Relaxed structures: Cmcm HfSi2(010) on Pnma SrY2O4(001)

8 cells of HfSi2(010) on 3 of SrY2O4(001), with [10-1] along [100]; the film is strained by −0.9% and −2.7% in the plane and +1.8% along its normal. The learned potential PET-MAD placed the film on the substrate, for up to three pairs of terminations. DFT then relaxed up to 6 Å on each side of the interface, with the rest of the substrate held and the rest of the film rigid, and the same atoms of each slab alone.

The interface (32 Hf, 96 O, 64 Si, 24 Sr and 48 Y atoms), relaxed in r2SCAN+rVV10:
264
Lattice="0 10.0304 0 -10.2114 0 0 0 0 51.2" pbc="T T F"
O -9.359 9.714 6.797
O -5.955 9.714 6.797
O -2.551 9.714 6.797
O -7.659 2.806 7.383
O -4.255 2.806 7.383
O -0.851 2.806 7.383
Sr -9.362 7.52 7.551
Sr -5.958 7.52 7.551
Sr -2.554 7.52 7.551
Y -7.658 0.623 7.725
Y -4.254 0.623 7.725
Y -0.85 0.623 7.725
Y -9.36 3.994 7.935
Y -5.956 3.994 7.935
Y -2.553 3.994 7.935
O -7.663 5.667 8.031
O -4.259 5.667 8.031
O -0.855 5.667 8.031
O -7.659 8.536 9.053
O -4.256 8.536 9.053
O -0.852 8.536 9.053
O -9.361 1.187 9.418
O -5.958 1.187 9.418
O -2.554 1.187 9.418
O -9.361 4.256 10.081
O -5.958 4.256 10.081
O -2.554 4.256 10.081
Y -7.66 5.8 10.478
Y -4.256 5.8 10.478
Y -0.852 5.8 10.478
Y -9.36 9.237 10.489
Y -5.956 9.237 10.489
Y -2.552 9.237 10.489
Sr -7.659 2.4 10.871
Sr -4.255 2.4 10.871
Sr -0.851 2.4 10.871
O -9.362 7.079 11.281
O -5.958 7.079 11.281
O -2.554 7.079 11.281
O -7.659 9.882 11.723
O -4.255 9.882 11.723
O -0.851 9.882 11.723
O -7.659 4.866 12.521
O -4.255 4.866 12.521
O -0.851 4.866 12.521
O -9.361 2.122 13.006
O -5.957 2.122 13.006
O -2.553 2.122 13.006
Sr -7.659 7.5 13.311
Sr -4.255 7.5 13.311
Sr -0.851 7.5 13.311
Y -7.659 0.778 13.765
Y -4.255 0.778 13.765
Y -0.851 0.778 13.765
Y -9.361 4.243 13.779
Y -5.957 4.243 13.779
Y -2.553 4.243 13.779
O -9.361 9.28 14.171
O -5.957 9.28 14.171
O -2.553 9.28 14.171
O -9.361 6.284 14.861
O -5.957 6.284 14.861
O -2.553 6.284 14.861
O -7.659 3.746 15.326
O -4.255 3.746 15.326
O -0.851 3.746 15.326
O -7.659 0.751 16.016
O -4.255 0.751 16.016
O -0.851 0.751 16.016
Y -7.659 5.788 16.408
Y -4.255 5.788 16.408
Y -0.851 5.788 16.408
Y -9.361 9.252 16.423
Y -5.957 9.252 16.423
Y -2.553 9.252 16.423
Sr -9.361 2.53 16.877
Sr -5.957 2.53 16.877
Sr -2.553 2.53 16.877
O -7.659 7.908 17.181
O -4.255 7.908 17.181
O -0.851 7.908 17.181
O -9.361 5.164 17.667
O -5.957 5.164 17.667
O -2.553 5.164 17.667
O -9.361 0.149 18.465
O -5.957 0.149 18.465
O -2.553 0.149 18.465
O -7.659 2.893 18.95
O -4.255 2.893 18.95
O -0.851 2.893 18.95
Sr -9.361 7.545 19.255
Sr -5.957 7.545 19.255
Sr -2.553 7.545 19.255
Y -7.659 0.772 19.723
Y -4.255 0.772 19.723
Y -0.851 0.772 19.723
Y -9.361 4.237 19.709
Y -5.957 4.237 19.709
Y -2.553 4.237 19.709
O -7.659 5.766 20.116
O -4.255 5.766 20.116
O -0.851 5.766 20.116
O -7.659 8.762 20.805
O -4.255 8.762 20.805
O -0.851 8.762 20.805
O -9.361 1.269 21.27
O -5.957 1.269 21.27
O -2.553 1.269 21.27
O -9.361 4.264 21.96
O -5.957 4.264 21.96
O -2.553 4.264 21.96
Y -7.659 5.794 22.367
Y -4.255 5.794 22.367
Y -0.851 5.794 22.367
Y -9.361 9.258 22.353
Y -5.957 9.258 22.353
Y -2.553 9.258 22.353
Sr -7.659 2.485 22.821
Sr -4.255 2.485 22.821
Sr -0.851 2.485 22.821
O -9.361 7.137 23.126
O -5.957 7.137 23.126
O -2.553 7.137 23.126
O -7.659 9.882 23.611
O -4.255 9.882 23.611
O -0.851 9.882 23.611
O -7.676 4.829 24.369
O -4.237 4.829 24.369
O -0.851 4.837 24.377
O -5.956 2.092 24.844
O -9.37 2.109 24.889
O -2.544 2.109 24.889
Sr -0.851 7.495 25.167
Sr -7.656 7.542 25.27
Sr -4.257 7.541 25.27
Y -7.656 0.795 25.646
Y -4.258 0.795 25.647
Y -9.359 4.233 25.617
Y -5.957 4.212 25.587
Y -2.555 4.233 25.618
Y -0.851 0.77 25.662
O -9.388 9.294 26.082
O -5.956 9.333 26.07
O -2.526 9.294 26.083
O -5.956 6.181 26.623
O -9.438 6.224 26.724
O -2.475 6.224 26.724
O -7.642 3.742 27.157
O -4.272 3.741 27.157
O -0.851 3.724 27.2
O -7.667 0.825 27.904
O -4.246 0.824 27.908
O -0.851 0.74 27.968
Y -0.851 5.734 28.24
Y -7.609 5.83 28.18
Y -4.304 5.83 28.181
O -7.636 7.957 28.282
O -4.279 7.957 28.285
Y -9.321 9.246 28.306
Y -2.593 9.245 28.306
Y -5.958 9.294 28.308
Sr -9.351 2.557 28.665
Sr -2.562 2.557 28.666
Sr -5.958 2.633 28.758
O -0.851 7.879 29.089
O -9.262 5.009 29.415
O -2.65 5.008 29.415
O -5.957 5.026 29.478
Si -0.847 7.725 30.888
Si -8.685 5.159 31.037
Si -3.228 5.156 31.036
Si -8.441 0.232 31.127
Si -3.469 0.227 31.137
Si -0.85 2.78 31.416
Hf -5.955 5.187 31.544
Si -5.955 7.701 31.798
Hf -0.849 0.194 32.105
Si -5.956 2.717 32.057
Hf -8.55 7.742 32.093
Hf -3.359 7.736 32.096
Hf -5.958 0.181 32.2
Hf -8.553 2.675 32.207
Hf -3.362 2.676 32.206
Hf -0.85 5.254 32.224
Si -7.213 3.986 34.222
Si -4.693 3.983 34.231
Si -7.222 6.448 34.188
Si -4.687 6.444 34.178
Si -9.795 8.968 34.233
Si -2.115 8.968 34.228
Si -9.796 1.443 34.263
Si -7.244 1.443 34.297
Si -4.668 1.446 34.292
Si -2.114 1.444 34.267
Si -9.791 3.967 34.278
Si -2.121 3.969 34.276
Si -9.78 6.479 34.253
Si -2.128 6.478 34.258
Si -7.251 8.952 34.256
Si -4.659 8.955 34.258
Hf -8.508 0.198 36.394
Hf -3.402 0.198 36.394
Hf -5.955 2.705 36.394
Hf -0.849 2.705 36.394
Hf -8.508 5.213 36.394
Hf -3.402 5.213 36.394
Hf -5.955 7.721 36.394
Hf -0.849 7.721 36.394
Si -5.954 0.197 37.194
Si -0.848 0.197 37.194
Si -8.507 2.705 37.194
Si -3.401 2.705 37.194
Si -5.954 5.212 37.194
Si -0.848 5.212 37.194
Si -8.507 7.72 37.194
Si -3.401 7.72 37.194
Si -7.228 1.453 38.753
Si -2.122 1.453 38.753
Si -9.781 3.961 38.753
Si -4.675 3.961 38.753
Si -7.228 6.468 38.753
Si -2.122 6.468 38.753
Si -9.781 8.976 38.753
Si -4.675 8.976 38.753
Hf -9.782 1.453 39.552
Hf -4.676 1.453 39.552
Hf -7.229 3.96 39.552
Hf -2.123 3.96 39.552
Hf -9.782 6.468 39.552
Hf -4.676 6.468 39.552
Hf -7.229 8.976 39.552
Hf -2.123 8.976 39.552
Si -8.506 0.2 41.675
Si -5.952 0.203 41.669
Si -3.4 0.2 41.675
Si -0.846 0.203 41.669
Si -8.505 2.71 41.669
Si -5.953 2.708 41.675
Si -3.399 2.71 41.669
Si -0.847 2.708 41.675
Si -8.506 5.215 41.675
Si -5.952 5.218 41.669
Si -3.4 5.215 41.675
Si -0.846 5.218 41.669
Si -8.505 7.725 41.669
Si -5.953 7.723 41.675
Si -3.399 7.725 41.669
Si -0.847 7.723 41.675
Hf -7.232 1.453 43.76
Hf -2.126 1.453 43.76
Hf -9.784 3.96 43.76
Hf -4.679 3.96 43.76
Hf -7.232 6.468 43.76
Hf -2.126 6.468 43.76
Hf -9.784 8.976 43.76
Hf -4.679 8.976 43.76
Si -9.785 1.452 44.499
Si -4.679 1.452 44.499
Si -7.232 3.96 44.499
Si -2.126 3.96 44.499
Si -9.785 6.468 44.499
Si -4.679 6.468 44.499
Si -7.232 8.975 44.499
Si -2.126 8.975 44.499

The strained slab of Cmcm HfSi2(010) alone (32 Hf and 64 Si atoms), relaxed in r2SCAN+rVV10:
96
Lattice="0 10.0304 0 -10.2114 0 0 0 0 26.88" pbc="T T F"
Si -8.507 0.222 6.883
Si -3.401 0.222 6.883
Si -5.954 2.729 6.881
Si -0.849 2.729 6.882
Si -8.507 5.237 6.883
Si -3.402 5.237 6.884
Si -5.954 7.745 6.882
Si -0.849 7.745 6.88
Hf -5.954 0.222 7.62
Hf -0.849 0.221 7.62
Hf -8.507 2.729 7.62
Hf -3.401 2.729 7.62
Hf -5.954 5.237 7.62
Hf -0.849 5.237 7.62
Hf -8.507 7.744 7.62
Hf -3.401 7.744 7.62
Si -9.784 1.475 9.732
Si -7.231 1.475 9.733
Si -4.678 1.475 9.733
Si -2.125 1.475 9.733
Si -9.784 3.982 9.733
Si -7.231 3.982 9.732
Si -4.678 3.982 9.733
Si -2.126 3.982 9.732
Si -9.784 6.49 9.732
Si -7.231 6.49 9.733
Si -4.678 6.49 9.732
Si -2.126 6.49 9.733
Si -9.784 8.998 9.733
Si -7.231 8.998 9.732
Si -4.678 8.998 9.733
Si -2.126 8.998 9.732
Hf -8.507 0.221 11.861
Hf -3.402 0.221 11.861
Hf -5.955 2.728 11.861
Hf -0.849 2.728 11.861
Hf -8.507 5.236 11.861
Hf -3.402 5.236 11.861
Hf -5.955 7.744 11.861
Hf -0.849 7.744 11.861
Si -5.954 0.22 12.662
Si -0.848 0.22 12.662
Si -8.507 2.728 12.662
Si -3.401 2.728 12.662
Si -5.954 5.235 12.662
Si -0.848 5.235 12.662
Si -8.507 7.743 12.662
Si -3.401 7.743 12.662
Si -7.228 1.476 14.22
Si -2.122 1.476 14.22
Si -9.781 3.983 14.22
Si -4.675 3.983 14.22
Si -7.228 6.491 14.22
Si -2.122 6.491 14.22
Si -9.781 8.999 14.22
Si -4.675 8.999 14.22
Hf -9.781 1.475 15.02
Hf -4.676 1.475 15.02
Hf -7.229 3.983 15.02
Hf -2.123 3.983 15.02
Hf -9.781 6.491 15.02
Hf -4.676 6.491 15.02
Hf -7.229 8.998 15.02
Hf -2.123 8.998 15.02
Si -8.506 0.223 17.142
Si -5.952 0.226 17.137
Si -3.4 0.223 17.142
Si -0.846 0.226 17.137
Si -8.505 2.733 17.137
Si -5.953 2.731 17.142
Si -3.399 2.733 17.137
Si -0.847 2.731 17.142
Si -8.506 5.238 17.142
Si -5.952 5.241 17.137
Si -3.4 5.238 17.142
Si -0.846 5.241 17.137
Si -8.505 7.748 17.137
Si -5.953 7.746 17.142
Si -3.399 7.748 17.137
Si -0.847 7.746 17.142
Hf -7.231 1.475 19.227
Hf -2.126 1.475 19.227
Hf -9.784 3.983 19.227
Hf -4.678 3.983 19.227
Hf -7.231 6.491 19.227
Hf -2.126 6.491 19.227
Hf -9.784 8.998 19.227
Hf -4.678 8.998 19.227
Si -9.784 1.475 19.966
Si -4.679 1.475 19.966
Si -7.231 3.983 19.966
Si -2.126 3.983 19.966
Si -9.784 6.49 19.966
Si -4.679 6.49 19.966
Si -7.231 8.998 19.966
Si -2.126 8.998 19.966

The interface (32 Hf, 96 O, 64 Si, 24 Sr and 48 Y atoms), relaxed in r2SCAN+rVV10:
264
Lattice="0 10.0304 0 -10.2114 0 0 0 0 50.4" pbc="T T F"
O -9.359 9.714 6.571
O -5.955 9.714 6.571
O -2.551 9.714 6.571
O -7.659 2.806 7.158
O -4.255 2.806 7.158
O -0.851 2.806 7.158
Sr -9.362 7.52 7.325
Sr -5.958 7.52 7.325
Sr -2.554 7.52 7.325
Y -7.658 0.623 7.499
Y -4.254 0.623 7.499
Y -0.85 0.623 7.499
Y -9.36 3.994 7.71
Y -5.956 3.994 7.71
Y -2.553 3.994 7.71
O -7.663 5.667 7.806
O -4.259 5.667 7.806
O -0.855 5.667 7.806
O -7.659 8.536 8.828
O -4.256 8.536 8.828
O -0.852 8.536 8.828
O -9.361 1.187 9.193
O -5.958 1.187 9.193
O -2.554 1.187 9.193
O -9.361 4.256 9.856
O -5.958 4.256 9.856
O -2.554 4.256 9.856
Y -7.66 5.8 10.253
Y -4.256 5.8 10.253
Y -0.852 5.8 10.253
Y -9.36 9.237 10.263
Y -5.956 9.237 10.263
Y -2.552 9.237 10.263
Sr -7.659 2.4 10.646
Sr -4.255 2.4 10.646
Sr -0.851 2.4 10.646
O -9.362 7.079 11.056
O -5.958 7.079 11.056
O -2.554 7.079 11.056
O -7.659 9.882 11.497
O -4.255 9.882 11.497
O -0.851 9.882 11.497
O -7.659 4.866 12.295
O -4.255 4.866 12.295
O -0.851 4.866 12.295
O -9.361 2.122 12.781
O -5.957 2.122 12.781
O -2.553 2.122 12.781
Sr -7.659 7.5 13.085
Sr -4.255 7.5 13.085
Sr -0.851 7.5 13.085
Y -7.659 0.778 13.539
Y -4.255 0.778 13.539
Y -0.851 0.778 13.539
Y -9.361 4.243 13.554
Y -5.957 4.243 13.554
Y -2.553 4.243 13.554
O -9.361 9.28 13.946
O -5.957 9.28 13.946
O -2.553 9.28 13.946
O -9.361 6.284 14.636
O -5.957 6.284 14.636
O -2.553 6.284 14.636
O -7.659 3.746 15.101
O -4.255 3.746 15.101
O -0.851 3.746 15.101
O -7.659 0.751 15.791
O -4.255 0.751 15.791
O -0.851 0.751 15.791
Y -7.659 5.788 16.183
Y -4.255 5.788 16.183
Y -0.851 5.788 16.183
Y -9.361 9.252 16.198
Y -5.957 9.252 16.198
Y -2.553 9.252 16.198
Sr -9.361 2.53 16.652
Sr -5.957 2.53 16.652
Sr -2.553 2.53 16.652
O -7.659 7.908 16.956
O -4.255 7.908 16.956
O -0.851 7.908 16.956
O -9.361 5.164 17.442
O -5.957 5.164 17.442
O -2.553 5.164 17.442
O -9.361 0.149 18.24
O -5.957 0.149 18.24
O -2.553 0.149 18.24
O -7.659 2.893 18.725
O -4.255 2.893 18.725
O -0.851 2.893 18.725
Sr -9.361 7.545 19.03
Sr -5.957 7.545 19.03
Sr -2.553 7.545 19.03
Y -7.659 0.772 19.498
Y -4.255 0.772 19.498
Y -0.851 0.772 19.498
Y -9.361 4.237 19.484
Y -5.957 4.237 19.484
Y -2.553 4.237 19.484
O -7.659 5.766 19.89
O -4.255 5.766 19.89
O -0.851 5.766 19.89
O -7.659 8.762 20.58
O -4.255 8.762 20.58
O -0.851 8.762 20.58
O -9.361 1.269 21.045
O -5.957 1.269 21.045
O -2.553 1.269 21.045
O -9.361 4.264 21.735
O -5.957 4.264 21.735
O -2.553 4.264 21.735
Y -7.659 5.794 22.142
Y -4.255 5.794 22.142
Y -0.851 5.794 22.142
Y -9.361 9.258 22.127
Y -5.957 9.258 22.127
Y -2.553 9.258 22.127
Sr -7.659 2.485 22.596
Sr -4.255 2.485 22.596
Sr -0.851 2.485 22.596
O -9.361 7.137 22.9
O -5.957 7.137 22.9
O -2.553 7.137 22.9
O -7.659 9.882 23.386
O -4.255 9.882 23.386
O -0.851 9.882 23.386
O -7.695 4.89 24.2
O -4.265 4.875 24.174
O -0.802 4.884 24.189
O -9.362 2.133 24.68
O -5.976 2.11 24.696
O -2.544 2.107 24.703
Sr -7.678 7.442 25.029
Sr -0.839 7.459 25.004
Sr -4.262 7.51 25.092
Y -7.695 0.733 25.424
Y -4.269 0.746 25.373
Y -0.819 0.734 25.419
Y -5.981 4.252 25.399
Y -2.531 4.259 25.365
Y -9.355 4.246 25.523
O -6.02 9.267 25.752
O -2.505 9.274 25.758
O -9.368 9.18 25.895
O -6.087 6.135 26.613
O -2.43 6.143 26.571
O -9.367 6.264 26.744
O -4.247 3.77 26.861
O -0.817 3.743 27.012
O -7.693 3.734 27.056
O -4.279 0.739 27.637
O -0.809 0.675 27.649
O -4.264 7.89 27.556
O -7.718 0.667 27.651
Y -4.242 5.746 28
Y -5.957 9.181 27.991
Y -2.597 9.197 27.986
Sr -2.578 2.481 28.159
Y -0.904 5.737 28.197
Y -9.37 9.121 28.194
Sr -5.903 2.523 28.267
Y -7.58 5.714 28.291
Sr -9.375 2.512 28.557
O -7.56 7.891 28.94
O -0.994 7.908 28.908
O -5.737 4.709 29.42
O -9.407 5.119 29.429
O -2.642 4.557 29.506
Si -4.271 7.937 30.15
Si -6.975 0.753 30.612
Si -1.739 0.883 30.713
Hf -1.649 8.245 31.046
Hf -6.873 8.181 31.112
Hf -4.349 0.406 31.245
Hf -4.476 5.488 31.171
Hf -1.919 3.496 31.279
Hf -9.512 5.616 31.388
Hf -9.44 0.666 31.518
Hf -6.889 3.177 31.486
Si -4.367 2.993 32.101
Si -6.971 5.715 32.055
Si -9.398 8.177 32.098
Si -9.49 3.137 32.151
Si -2.001 5.978 32.373
Si -4.068 7.893 32.469
Si -2.852 1.689 33.254
Si -5.752 9.458 33.292
Si -0.671 9.475 33.406
Si -8.024 1.795 33.478
Si -5.587 4.435 33.557
Si -0.556 4.466 33.596
Si -8.176 6.887 33.686
Hf -5.5 1.871 34.383
Hf -0.447 1.907 34.408
Hf -3.066 4.321 34.365
Hf -8.161 4.358 34.385
Hf -5.638 6.942 34.38
Hf -0.502 6.961 34.393
Hf -8.216 9.378 34.409
Hf -3.139 9.386 34.426
Si -9.441 0.624 36.513
Si -6.887 0.625 36.511
Si -4.335 0.624 36.513
Si -1.781 0.625 36.511
Si -9.439 3.132 36.511
Si -6.888 3.132 36.513
Si -4.334 3.132 36.511
Si -1.782 3.132 36.513
Si -9.441 5.64 36.513
Si -6.887 5.64 36.511
Si -4.335 5.64 36.513
Si -1.781 5.64 36.511
Si -9.439 8.148 36.511
Si -6.888 8.147 36.513
Si -4.334 8.148 36.511
Si -1.782 8.147 36.513
Hf -8.166 1.879 38.632
Hf -3.06 1.879 38.632
Hf -5.613 4.386 38.632
Hf -0.508 4.386 38.632
Hf -8.166 6.894 38.632
Hf -3.06 6.894 38.632
Hf -5.613 9.402 38.632
Hf -0.508 9.402 38.632
Si -5.613 1.878 39.433
Si -0.507 1.878 39.433
Si -8.165 4.386 39.433
Si -3.06 4.386 39.433
Si -5.613 6.893 39.433
Si -0.507 6.893 39.433
Si -8.165 9.401 39.433
Si -3.06 9.401 39.433
Si -9.442 0.626 41.004
Si -4.336 0.626 41.004
Si -6.889 3.134 41.004
Si -1.783 3.134 41.004
Si -9.442 5.642 41.004
Si -4.336 5.642 41.004
Si -6.889 8.149 41.004
Si -1.783 8.149 41.004
Hf -6.888 0.626 41.714
Hf -1.783 0.626 41.714
Hf -9.441 3.133 41.714
Hf -4.335 3.133 41.714
Hf -6.888 5.641 41.714
Hf -1.783 5.641 41.714
Hf -9.441 8.149 41.714
Hf -4.335 8.149 41.714
Si -8.165 1.884 43.889
Si -5.608 1.879 43.877
Si -3.06 1.884 43.889
Si -0.503 1.879 43.877
Si -8.161 4.387 43.877
Si -5.613 4.391 43.889
Si -3.055 4.387 43.877
Si -0.507 4.391 43.889
Si -8.165 6.899 43.889
Si -5.608 6.895 43.877
Si -3.06 6.899 43.889
Si -0.503 6.895 43.877
Si -8.161 9.402 43.877
Si -5.613 9.407 43.889
Si -3.055 9.402 43.877
Si -0.507 9.407 43.889

The strained slab of Cmcm HfSi2(010) alone (32 Hf and 64 Si atoms), relaxed in r2SCAN+rVV10:
96
Lattice="0 10.0304 0 -10.2114 0 0 0 0 26.88" pbc="T T F"
Si -9.455 3.116 6.743
Si -4.348 8.129 6.74
Si -4.35 3.113 6.902
Si -9.453 8.132 6.907
Hf -6.927 3.112 7.636
Hf -1.77 3.114 7.636
Hf -6.873 8.13 7.637
Hf -1.82 8.127 7.637
Hf -9.45 0.636 7.666
Hf -4.345 0.578 7.664
Hf -9.452 5.596 7.666
Hf -4.344 5.649 7.664
Si -6.897 0.606 8.444
Si -1.792 0.605 8.435
Si -6.898 5.621 8.434
Si -1.793 5.62 8.443
Si -8.306 1.998 9.698
Si -3.207 2.002 9.671
Si -5.482 4.222 9.669
Si -0.382 4.227 9.695
Si -8.312 7.018 9.672
Si -3.201 7.013 9.697
Si -5.488 9.243 9.696
Si -0.376 9.238 9.669
Hf -5.688 1.789 10.678
Hf -0.584 1.786 10.678
Hf -8.105 4.439 10.678
Hf -3.001 4.436 10.678
Hf -5.689 6.802 10.678
Hf -0.583 6.804 10.678
Hf -8.106 9.452 10.678
Hf -2.999 9.454 10.678
Si -9.45 0.605 12.803
Si -6.896 0.605 12.802
Si -4.345 0.605 12.803
Si -1.79 0.605 12.802
Si -9.449 3.113 12.802
Si -6.898 3.112 12.803
Si -4.343 3.113 12.802
Si -1.792 3.112 12.803
Si -9.45 5.62 12.803
Si -6.896 5.62 12.802
Si -4.345 5.62 12.803
Si -1.79 5.62 12.802
Si -9.449 8.128 12.802
Si -6.898 8.127 12.803
Si -4.343 8.128 12.802
Si -1.792 8.127 12.803
Hf -8.176 1.859 14.923
Hf -3.07 1.859 14.923
Hf -5.623 4.367 14.923
Hf -0.517 4.367 14.923
Hf -8.176 6.874 14.923
Hf -3.07 6.874 14.923
Hf -5.623 9.382 14.923
Hf -0.517 9.382 14.923
Si -5.622 1.858 15.723
Si -0.516 1.858 15.723
Si -8.175 4.366 15.723
Si -3.069 4.366 15.723
Si -5.622 6.873 15.723
Si -0.516 6.873 15.723
Si -8.175 9.381 15.723
Si -3.069 9.381 15.723
Si -9.451 0.607 17.295
Si -4.346 0.607 17.295
Si -6.898 3.114 17.295
Si -1.793 3.114 17.295
Si -9.451 5.622 17.295
Si -4.346 5.622 17.295
Si -6.898 8.129 17.295
Si -1.793 8.129 17.295
Hf -6.898 0.606 18.004
Hf -1.792 0.606 18.004
Hf -9.451 3.114 18.004
Hf -4.345 3.114 18.004
Hf -6.898 5.621 18.004
Hf -1.792 5.621 18.004
Hf -9.451 8.129 18.004
Hf -4.345 8.129 18.004
Si -8.175 1.864 20.18
Si -5.618 1.86 20.168
Si -3.069 1.864 20.18
Si -0.512 1.86 20.168
Si -8.171 4.367 20.168
Si -5.622 4.372 20.18
Si -3.065 4.367 20.168
Si -0.516 4.372 20.18
Si -8.175 6.879 20.18
Si -5.618 6.875 20.168
Si -3.069 6.879 20.18
Si -0.512 6.875 20.168
Si -8.171 9.382 20.168
Si -5.622 9.387 20.18
Si -3.065 9.382 20.168
Si -0.516 9.387 20.18
